Relaxed structures from a DFT study of these cases:
- Ti on In's site near the interface of amorphous Al2O3 on amorphous In3GaZn2O8
- Ti on In's site with added H near the interface of amorphous Al2O3 on amorphous In3GaZn2O8

They can include metastable forms and reference structures, such as a clean host or a free molecule. Learned potentials proposed many of the starting structures, and made any amorphous part.

A periodic cell (Al52Ga10HIn29O158TiZn20), relaxed in r2SCAN:
271
Lattice="11 0 0 0 11 0 0 0 26.1985" pbc="T T T"
O 7.536 9.473 0.249
O 0.335 10.074 0.209
In 8.25 3.516 0.383
In 2.552 3.755 0.642
O 5.55 7.158 0.63
Zn 6.926 0.233 0.82
Zn 3.586 0.35 0.774
O 9.217 5.186 1.016
Ga 5.732 5.266 1.054
In 3.473 7.46 1.107
In 9.395 9.119 1.086
O 5.966 3.192 1.155
O 1.321 7.736 1.163
O 3.852 5.223 1.424
In 0.083 6.037 1.413
Zn 0.05 2.426 1.62
O 9.181 2.247 1.71
O 3.272 9.685 1.741
O 3.288 2.046 1.914
Zn 1.336 9.724 1.96
O 1.036 3.984 2.272
O 5.848 0.114 2.442
O 9.442 7.497 2.41
O 0.864 0.801 2.57
O 8.849 10.531 2.575
Zn 8.451 5.735 2.721
In 5.326 2.127 2.802
O 6.518 5.636 2.77
O 3.944 7.276 3.171
Zn 4.133 5.199 3.427
Ga 10.321 0.108 3.513
Ga 2.337 1.558 3.477
Zn 8.869 2.748 3.529
O 0.573 6.519 3.613
O 0.238 9.451 3.63
In 4.29 9.479 3.569
O 7.162 1.987 3.938
O 9.439 4.521 4.024
Ga 10.196 7.741 4.117
O 4.71 3.533 4.214
O 6.149 8.943 4.239
In 7.268 10.719 4.159
O 3.562 0.401 4.279
In 0.65 4.447 4.32
Zn 2.313 7.135 4.284
O 10.045 1.526 4.604
In 6.412 6.902 4.587
O 2.66 5.304 4.833
O 1.776 2.593 4.897
O 8.541 7.146 5.014
O 2.935 8.742 5.208
Zn 1.169 9.512 5.376
In 6.323 2.9 5.631
O 8.857 10.192 5.571
O 6.853 5.016 5.705
O 10.852 8.108 5.895
O 6.348 0.529 5.987
Zn 4.312 0.542 6.055
In 8.965 5.012 6.072
In 3.146 3.909 6.204
O 0.118 4.864 6.313
O 5.128 6.924 6.267
In 9.177 1.073 6.479
Zn 1.188 1.608 6.537
O 4.53 2.414 6.643
O 8.138 2.974 6.76
In 8.892 8.431 6.835
O 1.181 10.675 6.868
Zn 0.4 6.586 7.076
In 3.87 8.28 7.101
Zn 5.853 5.493 7.338
O 10.626 2.017 7.528
O 4.305 10.324 7.602
O 9.37 6.451 7.66
O 2.134 2.86 7.75
O 1.781 7.779 7.882
O 7.149 8.761 7.925
In 6.434 10.793 7.997
O 4.17 4.75 8.132
Ga 0.94 9.487 8.225
O 8.368 0.562 8.38
In 4.006 2.588 8.734
O 10.182 9.173 8.797
O 5.956 1.736 8.94
In 7.794 2.79 8.865
O 6.835 4.853 8.942
In 0.396 3.065 9.109
O 4.332 8.038 9.197
Zn 8.658 5.613 9.259
O 9.458 3.87 9.713
In 6.55 8.16 9.821
O 1.82 9.687 9.847
Zn 2.337 7.555 9.852
In 3.962 10.118 9.858
O 3.293 1.089 10.003
In 4.847 5.243 10.093
In 9.306 0.085 10.158
O 6.081 10.188 10.19
Ga 10.174 8.058 10.343
O 10.878 1.376 10.375
O 1.871 3.811 10.39
O 8.514 7.219 10.402
O 0.58 6.932 10.618
Zn 1.526 0.489 10.656
O 4.645 3.289 10.769
Zn 5.969 1.632 10.936
O 7.972 1.669 10.868
O 5.974 6.626 11.131
O 3.299 6.46 11.216
O 9.882 9.532 11.511
Ga 3.003 2.823 11.612
In 9.243 2.936 11.874
In 1.427 5.351 11.866
O 3.725 9.438 11.987
Zn 7.808 6.386 12.116
O 2.129 1.333 12.325
O 10.879 3.963 12.427
Ti 4.497 7.474 12.401
O 7.957 4.537 12.586
O 5.324 1.206 12.689
O 6.032 8.476 12.765
Zn 5.459 10.326 12.826
O 2.875 4.135 12.896
O 10.035 1.366 13.279
H 5.223 6.094 13.284
Ga 9.9 8.994 13.293
O 8.631 7.63 13.427
Ga 0.847 1.469 13.601
In 2.416 9.496 13.592
O 0.607 8.386 13.722
Zn 4.205 4.926 13.937
O 3.491 7.57 13.924
O 0.84 5.702 13.981
Ga 5.909 2.021 14.212
Al 10.962 4.218 14.155
O 5.742 3.842 14.301
Al 7.557 4.196 14.28
O 7.738 2.375 14.42
In 7.096 8.444 14.604
O 1.306 10.958 14.558
O 6.338 10.403 14.661
O 0.911 2.88 14.766
O 9.405 9.919 14.829
Al 0.703 7.101 14.947
O 9.43 4.482 15.018
In 9.17 1.066 15.213
O 7.282 5.706 15.354
O 3.037 9.36 15.658
O 4.046 5.759 15.848
O 10.166 7.25 15.85
O 5.246 1.538 15.92
Al 3.635 7.628 15.852
Al 8.961 5.94 15.973
O 5.596 7.671 15.954
O 1.925 6.873 16.159
Al 6.143 0.034 16.281
Al 9.734 8.96 16.319
Al 1.807 10.505 16.25
O 2.953 3.486 16.387
Al 5.754 5.829 16.382
Al 1.242 2.647 16.531
Al 2.418 5.172 16.636
O 8.052 8.464 16.634
O 10.378 2.035 16.712
O 7.823 0.375 16.781
O 2.032 1.111 16.876
Al 4.514 2.855 16.925
O 0.274 9.699 16.925
O 0.59 4.316 17.045
O 5.713 4.17 17.223
Al 9.772 3.565 17.4
O 5.478 9.836 17.394
O 8.867 5.145 17.545
Al 6.513 8.262 17.501
O 8.019 2.87 17.824
O 3.826 7.756 17.848
O 6.594 6.403 17.966
Al 7.239 4.436 18.119
O 2.576 10.24 18.204
Al 7.903 1.212 18.335
O 4.207 2.001 18.432
O 2.521 5.323 18.407
Al 4.075 9.402 18.356
Al 2.534 1.13 18.694
Al 0.815 9.621 18.666
O 1.411 2.574 18.788
Al 2.683 6.965 18.937
Al 1.086 4.386 19.037
O 6.462 0.599 19.173
O 10.172 3.49 19.195
O 1.301 8.003 19.159
O 6.796 8.549 19.255
O 10.125 9.099 19.267
O 9.31 0.882 19.365
Al 10.87 1.853 19.527
O 0.015 5.76 19.451
O 0.772 0.207 19.554
Al 7.185 6.814 19.692
O 7.468 4.75 19.873
Al 10.636 7.445 19.909
Al 5.057 1.555 19.953
Al 9.411 5.042 19.955
O 8.896 6.816 20.035
O 4.507 9.377 20.145
Al 6.359 10.009 20.294
Al 9.453 10.357 20.266
O 3.327 0.896 20.395
O 3.405 6.798 20.537
O 1.821 4.32 20.878
O 5.903 6.412 20.876
O 5.879 2.854 20.958
O 7.948 10.22 21.081
O 0.419 1.909 21.27
Al 6.102 4.657 21.316
Al 4.796 7.786 21.298
O 5.541 0.385 21.391
Al 0.93 0.197 21.454
Al 3.769 10.506 21.483
O 9.798 4.649 21.643
Al 2.913 5.509 21.627
O 0.119 7.445 21.624
O 2.057 9.835 21.553
O 10.39 10.409 21.739
O 6.134 8.806 21.98
Al 1.352 3.109 22.071
O 4.332 4.592 22.205
Al 6.463 1.704 22.291
Al 1.671 8.161 22.392
Al 0.08 5.767 22.528
O 3.594 8.27 22.589
O 8.132 2.275 22.683
Al 7.528 9.576 22.666
O 7.15 4.85 22.828
O 1.859 6.31 22.796
O 2.738 2.415 22.996
Al 8.773 4.056 22.96
O 0.621 4.051 23.324
O 3.952 10.917 23.302
O 0.982 0.419 23.44
Al 10.425 10.002 23.436
Al 4.108 3.413 23.512
O 8.95 8.902 23.483
O 7.008 0.084 23.587
O 5.554 2.395 23.687
O 9.825 5.901 23.799
Al 2.618 0.866 23.88
O 0.715 8.805 23.867
O 4.968 6.426 24.099
Al 6.519 5.755 24.237
Al 4.105 7.895 24.216
Al 8.475 1.455 24.253
Al 9.218 7.383 24.433
Al 5.379 10.793 24.358
O 9.796 0.315 24.574
O 9.305 3.362 24.589
O 7.519 7.109 24.847
O 5.346 9.089 24.824
Al 0.033 3.865 24.952
O 3.976 3.393 25.297
Al 0.497 0.616 25.361
O 2.782 8.042 25.354
O 2.319 0.635 25.56
Al 5.653 2.588 25.596
O 6.563 4.596 25.577
Al 0.988 8.411 25.631
O 7.426 1.78 25.66
O 5.156 0.761 25.835
O 10.229 7.775 25.82
Al 6.514 8.205 25.832
O 0.419 2.342 25.855
O 0.989 4.959 25.966

A periodic cell (Al52Ga10HIn29O158TiZn20, charge +1, net moment 1 μB), relaxed in r2SCAN:
271
Lattice="11 0 0 0 11 0 0 0 26.1985" pbc="T T T"
O 7.549 9.48 0.246
O 0.343 10.066 0.211
In 8.232 3.527 0.423
O 5.542 7.156 0.608
In 2.561 3.751 0.651
Zn 6.961 0.245 0.832
Zn 3.61 0.343 0.787
O 9.225 5.193 1.01
Ga 5.731 5.271 1.054
In 3.473 7.459 1.112
In 9.403 9.114 1.088
O 5.983 3.196 1.158
O 1.322 7.732 1.167
O 3.856 5.222 1.423
In 0.094 6.028 1.434
Zn 0.053 2.439 1.632
O 9.188 2.246 1.718
O 3.277 9.675 1.741
O 3.294 2.047 1.913
Zn 1.342 9.718 1.964
O 1.04 3.992 2.284
O 5.848 0.121 2.433
O 9.437 7.501 2.416
O 0.863 0.8 2.557
O 8.845 10.541 2.562
Zn 8.452 5.746 2.715
In 5.327 2.13 2.803
O 6.52 5.632 2.764
O 3.95 7.266 3.173
Zn 4.123 5.198 3.425
Ga 10.32 0.119 3.495
Ga 2.333 1.553 3.467
Zn 8.873 2.753 3.537
O 0.56 6.52 3.627
O 0.224 9.453 3.623
In 4.291 9.473 3.571
O 7.165 1.992 3.934
O 9.434 4.53 4.023
Ga 10.187 7.746 4.124
In 7.263 10.716 4.142
O 4.696 3.531 4.223
O 6.153 8.937 4.231
O 3.548 0.392 4.272
In 0.637 4.446 4.335
Zn 2.308 7.132 4.275
O 10.056 1.527 4.606
In 6.397 6.895 4.579
O 2.644 5.305 4.832
O 1.772 2.585 4.893
O 8.531 7.14 5.021
O 2.939 8.729 5.203
Zn 1.172 9.507 5.348
In 6.329 2.9 5.625
O 8.83 10.19 5.58
O 6.835 5.009 5.722
O 10.844 8.116 5.908
O 6.322 0.528 5.962
Zn 4.293 0.55 6.04
In 8.947 5.033 6.064
In 3.161 3.884 6.16
O 0.089 4.834 6.343
O 5.151 6.938 6.291
In 9.173 1.072 6.467
Zn 1.199 1.575 6.516
O 4.542 2.411 6.656
O 8.156 2.977 6.763
In 8.862 8.432 6.829
O 1.266 10.646 6.85
Zn 0.38 6.575 7.074
In 3.841 8.253 7.095
Zn 5.843 5.494 7.357
O 10.664 1.84 7.601
O 4.306 10.318 7.605
O 2.13 2.861 7.722
O 9.351 6.471 7.672
O 1.765 7.767 7.894
O 7.148 8.797 7.987
In 6.427 10.8 7.954
O 4.163 4.751 8.164
Ga 0.906 9.475 8.19
O 8.329 0.585 8.374
In 3.997 2.622 8.73
In 7.77 2.787 8.849
O 10.157 9.189 8.815
O 5.92 1.703 8.955
O 6.811 4.88 8.997
In 0.404 3.075 9.053
O 4.322 8.021 9.219
Zn 8.653 5.613 9.256
O 9.468 3.868 9.671
In 3.898 10.157 9.749
Zn 2.292 7.542 9.845
In 6.506 8.101 9.831
O 1.79 9.728 9.814
In 9.307 0.065 10.116
O 3.246 1.155 10.064
In 4.83 5.272 10.119
Ga 10.143 8.04 10.343
O 5.977 10.115 10.341
O 1.887 3.747 10.386
O 8.468 7.198 10.443
O 10.812 1.443 10.459
O 0.552 6.916 10.628
Zn 1.436 0.478 10.653
O 4.686 3.312 10.826
O 7.966 1.665 10.874
Zn 6.003 1.783 10.949
O 3.256 6.442 11.218
O 5.892 6.623 11.338
O 9.885 9.515 11.528
Ga 3.002 2.687 11.554
In 9.335 2.922 11.761
In 1.475 5.311 11.838
O 3.592 9.33 11.926
Zn 7.803 6.36 12.16
Zn 5.589 10.328 12.335
O 2.103 1.21 12.367
O 10.884 4.021 12.413
Ti 4.382 7.622 12.35
O 7.918 4.465 12.544
O 5.323 1.157 12.654
O 2.92 4.026 12.842
O 5.941 8.562 12.899
H 5.482 3.786 13.025
O 10.001 1.442 13.35
Ga 9.903 8.943 13.29
O 8.576 7.632 13.479
Ga 0.818 1.445 13.627
In 2.374 9.574 13.579
O 0.631 8.36 13.718
O 3.608 7.417 13.913
O 5.619 3.708 13.986
O 0.966 5.652 14.031
Al 10.994 4.216 14.138
Ga 6.021 1.651 14.263
Al 7.643 4.141 14.251
Zn 3.688 4.343 14.474
O 7.686 2.389 14.589
In 7.101 8.659 14.616
O 1.25 10.955 14.625
O 6.466 10.687 14.737
O 0.96 2.885 14.758
O 9.4 9.898 14.825
O 9.438 4.516 14.925
Al 0.731 7.08 14.947
In 9.172 1.045 15.263
O 7.228 5.586 15.31
O 3.046 9.336 15.587
O 10.177 7.232 15.822
Al 3.665 7.615 15.843
O 4.05 5.739 15.878
Al 8.929 5.949 15.898
O 5.624 7.674 15.934
O 5.269 1.574 16.012
O 1.943 6.898 16.18
O 3.017 3.524 16.295
Al 9.759 8.94 16.317
Al 1.842 10.493 16.287
Al 6.205 0.099 16.448
Al 5.765 5.843 16.378
Al 1.22 2.63 16.535
O 8.062 8.456 16.615
O 10.398 2.07 16.716
Al 2.341 5.202 16.707
O 7.91 0.361 16.891
O 2.071 1.129 16.882
O 0.289 9.686 16.938
Al 4.534 2.859 17.009
O 0.643 4.33 17.02
O 5.737 4.167 17.191
Al 9.781 3.578 17.435
O 5.486 9.812 17.39
O 8.875 5.143 17.469
Al 6.531 8.246 17.501
O 3.848 7.74 17.848
O 8.044 2.878 17.865
O 6.617 6.394 17.949
Al 7.262 4.453 18.104
O 2.598 10.221 18.16
Al 7.936 1.238 18.42
Al 4.094 9.383 18.376
O 4.183 2.047 18.499
O 2.538 5.312 18.451
Al 2.524 1.121 18.732
Al 0.829 9.618 18.681
O 1.425 2.592 18.783
Al 2.711 6.966 18.968
O 6.443 0.604 19.145
Al 1.105 4.386 19.117
O 10.203 3.508 19.208
O 1.326 8.002 19.168
O 6.808 8.537 19.249
O 10.151 9.11 19.289
O 9.343 0.902 19.426
O 0.024 5.767 19.446
O 0.824 0.226 19.538
Al 10.896 1.863 19.555
Al 7.201 6.805 19.702
O 7.499 4.764 19.858
Al 10.655 7.45 19.924
Al 5.059 1.55 19.999
Al 9.425 5.055 19.989
O 8.913 6.826 20.04
O 4.514 9.359 20.148
Al 6.36 9.986 20.312
Al 9.466 10.355 20.294
O 3.334 0.865 20.413
O 3.421 6.79 20.564
O 1.823 4.325 20.909
O 5.913 6.394 20.87
O 5.917 2.839 20.975
O 7.952 10.224 21.081
O 0.449 1.915 21.277
Al 6.113 4.642 21.336
Al 4.816 7.764 21.327
O 5.556 0.371 21.387
Al 0.956 0.202 21.485
O 2.054 9.818 21.54
Al 3.774 10.469 21.509
O 0.134 7.436 21.636
O 9.829 4.647 21.654
Al 2.929 5.508 21.662
O 10.409 10.419 21.75
O 6.159 8.794 21.964
Al 1.36 3.11 22.11
O 4.346 4.575 22.204
Al 6.502 1.676 22.328
Al 1.679 8.168 22.407
Al 0.096 5.771 22.555
O 3.609 8.305 22.59
O 8.161 2.296 22.703
Al 7.533 9.586 22.678
O 7.165 4.864 22.832
O 1.876 6.319 22.82
O 2.752 2.423 23.01
Al 8.798 4.101 22.992
O 3.964 10.923 23.306
O 1.012 0.428 23.432
O 0.627 4.062 23.351
Al 4.129 3.409 23.525
O 8.958 8.911 23.485
Al 10.431 10.01 23.451
O 6.995 0.09 23.567
O 5.571 2.395 23.694
O 9.794 5.893 23.788
Al 2.64 0.874 23.897
O 0.722 8.813 23.871
O 4.973 6.441 24.038
Al 6.518 5.767 24.239
Al 4.112 7.906 24.223
Al 8.552 1.536 24.286
Al 9.213 7.386 24.438
Al 5.389 10.801 24.37
O 9.825 0.335 24.58
O 9.326 3.362 24.613
O 7.515 7.121 24.846
O 5.356 9.094 24.823
Al 0.052 3.859 24.985
O 3.988 3.393 25.304
Al 0.521 0.61 25.385
O 2.785 8.037 25.352
O 2.336 0.622 25.57
Al 5.667 2.586 25.601
O 6.56 4.606 25.573
Al 0.992 8.405 25.637
O 7.446 1.788 25.664
O 5.17 0.768 25.841
O 10.235 7.772 25.812
Al 6.52 8.217 25.84
O 0.446 2.338 25.869
O 1.002 4.964 25.978

A periodic cell (Al52Ga10HIn29O158TiZn20, charge +2), relaxed in r2SCAN:
271
Lattice="11 0 0 0 11 0 0 0 26.1985" pbc="T T T"
O 0.326 10.073 0.219
O 7.521 9.476 0.271
In 8.25 3.525 0.378
In 2.549 3.756 0.643
O 5.542 7.159 0.627
Zn 6.885 0.23 0.816
Zn 3.577 0.351 0.777
O 9.221 5.197 1.008
Ga 5.731 5.276 1.044
In 3.469 7.467 1.104
In 9.382 9.116 1.093
O 5.973 3.208 1.159
O 1.316 7.739 1.176
O 3.854 5.22 1.429
In 0.087 6.039 1.412
Zn 0.034 2.457 1.622
O 9.165 2.267 1.733
O 3.267 9.686 1.755
O 3.299 2.039 1.95
Zn 1.329 9.722 1.961
O 1.025 4.016 2.281
O 9.445 7.514 2.45
O 5.825 0.144 2.47
O 0.846 0.814 2.552
O 8.855 10.525 2.603
Zn 8.459 5.749 2.699
In 5.346 2.162 2.806
O 6.523 5.632 2.773
O 3.936 7.278 3.175
Zn 4.123 5.202 3.413
Ga 10.328 0.131 3.506
Ga 2.321 1.528 3.48
Zn 8.853 2.766 3.545
In 4.287 9.458 3.581
O 0.563 6.543 3.667
O 0.259 9.474 3.679
O 7.162 1.977 4.002
O 9.432 4.54 4.034
Ga 10.214 7.782 4.154
O 6.176 8.92 4.154
In 7.257 10.71 4.151
O 4.699 3.538 4.251
In 0.636 4.461 4.332
Zn 2.311 7.14 4.287
O 3.401 0.282 4.359
O 10.055 1.543 4.614
In 6.442 6.908 4.562
O 2.659 5.311 4.827
O 1.763 2.591 4.888
O 8.569 7.178 5.074
O 3.001 8.656 5.307
Zn 1.271 9.531 5.367
O 8.81 10.22 5.617
In 6.291 2.879 5.669
O 6.841 5.008 5.693
O 6.223 0.432 5.979
O 10.89 8.173 5.981
Zn 4.224 0.437 6.106
In 3.175 3.868 6.127
In 8.949 5.066 6.061
O 0.083 4.863 6.352
O 5.377 7.082 6.39
In 9.17 1.114 6.468
Zn 1.218 1.594 6.525
O 4.482 2.322 6.642
O 8.128 2.998 6.786
In 8.878 8.475 6.867
O 1.401 10.663 6.892
Zn 0.386 6.602 7.081
In 3.897 8.154 7.199
Zn 5.924 5.518 7.349
O 10.684 1.809 7.614
O 2.104 2.924 7.718
O 9.362 6.505 7.707
O 4.315 10.16 7.783
O 4.181 4.787 8.008
O 1.859 7.765 8
In 6.42 10.836 7.997
O 7.325 8.938 8.19
Ga 0.977 9.502 8.211
O 8.322 0.656 8.369
In 3.976 2.678 8.707
O 10.225 9.225 8.834
O 5.904 1.765 8.922
In 7.753 2.823 8.884
In 0.377 3.11 9.041
O 6.794 4.909 9.029
Zn 8.636 5.623 9.253
O 4.787 7.586 9.507
O 9.454 3.891 9.677
O 1.837 9.702 9.886
In 3.912 10.244 9.918
O 3.196 1.198 10.008
In 4.786 5.412 9.99
Zn 2.059 7.606 9.986
In 9.303 0.118 10.085
In 6.653 8.357 10.072
Ga 10.043 8.081 10.347
O 10.808 1.46 10.442
O 1.822 3.827 10.375
O 5.96 10.342 10.361
O 8.383 7.183 10.494
Zn 1.439 0.548 10.659
O 4.607 3.4 10.688
O 0.366 6.889 10.661
O 7.941 1.684 10.859
Zn 5.941 1.75 10.92
O 3.088 6.55 11.231
Ga 2.99 2.806 11.539
O 9.762 9.552 11.504
In 9.307 2.876 11.825
In 1.373 5.313 11.877
O 5.688 5.948 11.957
O 3.699 9.386 11.992
Zn 7.938 6.29 12.22
O 2.121 1.304 12.339
Ti 4.371 7.519 12.3
O 6.117 8.396 12.382
O 10.88 3.938 12.463
H 5.601 5.107 12.46
O 5.295 1.215 12.646
O 8.02 4.454 12.592
Zn 5.631 10.327 12.615
O 2.895 4.115 12.84
O 10.024 1.37 13.307
Ga 9.915 9.028 13.29
O 8.662 7.631 13.441
Ga 0.838 1.483 13.615
In 2.403 9.594 13.574
O 0.642 8.393 13.667
O 3.729 7.452 13.898
O 0.846 5.696 13.982
Ga 5.871 2.071 14.141
O 5.688 3.92 14.104
Al 10.953 4.217 14.187
Al 7.576 4.176 14.282
Zn 3.816 4.422 14.405
O 7.677 2.381 14.474
In 7.058 8.377 14.525
O 6.293 10.305 14.546
O 1.283 10.976 14.586
O 0.942 2.893 14.767
O 9.421 9.929 14.822
Al 0.705 7.116 14.923
O 9.419 4.481 15.03
In 9.154 1.071 15.218
O 7.272 5.711 15.299
O 3.031 9.322 15.569
O 5.222 1.523 15.836
O 10.18 7.25 15.826
O 4.043 5.753 15.892
Al 3.658 7.614 15.873
O 5.603 7.654 15.915
Al 8.948 5.962 15.968
O 1.941 6.883 16.116
Al 6.12 10.996 16.172
O 3.021 3.517 16.263
Al 9.735 8.956 16.306
Al 1.833 10.492 16.267
Al 5.765 5.817 16.373
Al 1.226 2.63 16.54
O 8.053 8.423 16.574
O 7.782 0.358 16.728
O 10.386 2.046 16.695
Al 2.353 5.186 16.675
O 2.078 1.122 16.847
Al 4.539 2.813 16.922
O 0.283 9.689 16.909
O 0.632 4.333 16.994
O 5.75 4.13 17.148
O 5.471 9.823 17.324
Al 9.757 3.562 17.395
O 8.854 5.136 17.521
Al 6.527 8.26 17.471
O 8.027 2.843 17.811
O 3.83 7.755 17.828
O 6.583 6.389 17.939
Al 7.242 4.409 18.111
O 2.59 10.217 18.135
Al 7.883 1.177 18.307
O 4.209 2.001 18.422
O 2.522 5.318 18.422
Al 4.1 9.401 18.351
Al 2.529 1.114 18.69
O 1.414 2.582 18.727
Al 0.816 9.608 18.653
Al 2.7 6.967 18.95
Al 1.091 4.381 19.084
O 1.31 7.995 19.145
O 6.449 0.575 19.155
O 10.185 3.49 19.174
O 6.793 8.546 19.221
O 9.316 0.854 19.317
O 10.131 9.095 19.251
O 0.01 5.755 19.437
O 0.809 0.213 19.509
Al 10.869 1.84 19.497
Al 7.179 6.807 19.677
O 7.469 4.74 19.854
Al 10.636 7.441 19.903
Al 5.061 1.542 19.954
Al 9.405 5.042 19.957
O 8.891 6.815 20.013
O 4.506 9.367 20.13
Al 6.355 9.994 20.297
Al 9.444 10.345 20.254
O 3.333 0.877 20.37
O 3.411 6.788 20.543
O 1.821 4.309 20.875
O 5.903 6.402 20.861
O 5.881 2.844 20.952
O 7.945 10.217 21.073
O 0.431 1.907 21.23
Al 6.095 4.647 21.319
Al 4.799 7.771 21.309
Al 0.936 0.197 21.443
O 5.538 0.376 21.384
O 2.053 9.83 21.533
Al 3.769 10.493 21.484
O 9.797 4.648 21.638
Al 2.911 5.502 21.637
O 0.117 7.443 21.616
O 10.393 10.412 21.716
O 6.139 8.8 21.959
Al 1.342 3.099 22.075
O 4.331 4.584 22.205
Al 6.465 1.694 22.296
Al 1.665 8.163 22.39
Al 0.074 5.77 22.532
O 3.591 8.281 22.584
O 8.131 2.278 22.684
Al 7.526 9.578 22.666
O 7.147 4.852 22.823
O 1.854 6.31 22.793
O 2.732 2.413 22.993
Al 8.771 4.061 22.961
O 0.612 4.049 23.32
O 3.945 10.918 23.298
O 0.977 0.424 23.421
Al 10.426 10.014 23.423
Al 4.103 3.406 23.515
O 8.952 8.91 23.478
O 6.998 0.085 23.58
O 5.549 2.389 23.687
O 9.815 5.903 23.796
Al 2.609 0.863 23.878
O 0.709 8.81 23.864
O 4.967 6.438 24.079
Al 6.517 5.763 24.23
Al 4.097 7.903 24.215
Al 8.48 1.468 24.258
Al 9.216 7.389 24.432
Al 5.372 10.8 24.357
O 9.798 0.321 24.572
O 9.304 3.363 24.592
O 7.515 7.118 24.846
O 5.341 9.095 24.823
Al 0.033 3.867 24.953
O 3.973 3.389 25.303
Al 0.488 0.617 25.372
O 2.773 8.044 25.356
O 2.309 0.632 25.559
Al 5.655 2.592 25.594
O 6.558 4.602 25.572
Al 0.979 8.414 25.631
O 7.422 1.785 25.663
O 5.153 0.763 25.844
O 10.223 7.774 25.827
Al 6.508 8.21 25.831
O 0.415 2.346 25.866
O 0.993 4.96 25.965
